Relaxed crystal structures

LaPN2 (C2/c), relaxed in HSE06:
{"group": "C2/c", "cell": {"a": 6.999, "b": 6.355, "c": 6.962, "beta": 115.69}, "sites": [["La", "4e", 0, 0.1514, 0.25], ["P", "4e", 0, 0.6586, 0.25], ["N", "8f", 0.1218, 0.207, 0.6446]]}

LaSiH (Cmcm), relaxed in HSE06:
{"group": "Cmcm", "cell": {"a": 4.288, "b": 12.437, "c": 4.01}, "sites": [["La", "4c", 0, 0.1452, 0.25], ["Si", "4c", 0, 0.4463, 0.25], ["H", "4c", 0, 0.7431, 0.25]]}

La2AgP2O (C2/m), relaxed in HSE06:
{"group": "C2/m", "cell": {"a": 15.215, "b": 4.341, "c": 10.157, "beta": 131.12}, "sites": [["La", "4i", 0.1344, 0, 0.3122], ["La", "4i", 0.1722, 0, 0.7291], ["Ag", "4i", 0.4083, 0, 0.1216], ["P", "4i", 0.1538, 0, 0.0336], ["P", "4i", 0.4539, 0, 0.5502], ["O", "4i", 0.2783, 0, 0.6281]]}

La2SnO (Cmcm), relaxed in HSE06:
{"group": "Cmcm", "cell": {"a": 4.314, "b": 14.227, "c": 7.167}, "sites": [["La", "4a", 0, 0, 0], ["La", "4c", 0, 0.308, 0.25], ["Sn", "4c", 0, 0.6257, 0.25], ["O", "4c", 0, 0.8868, 0.25]]}
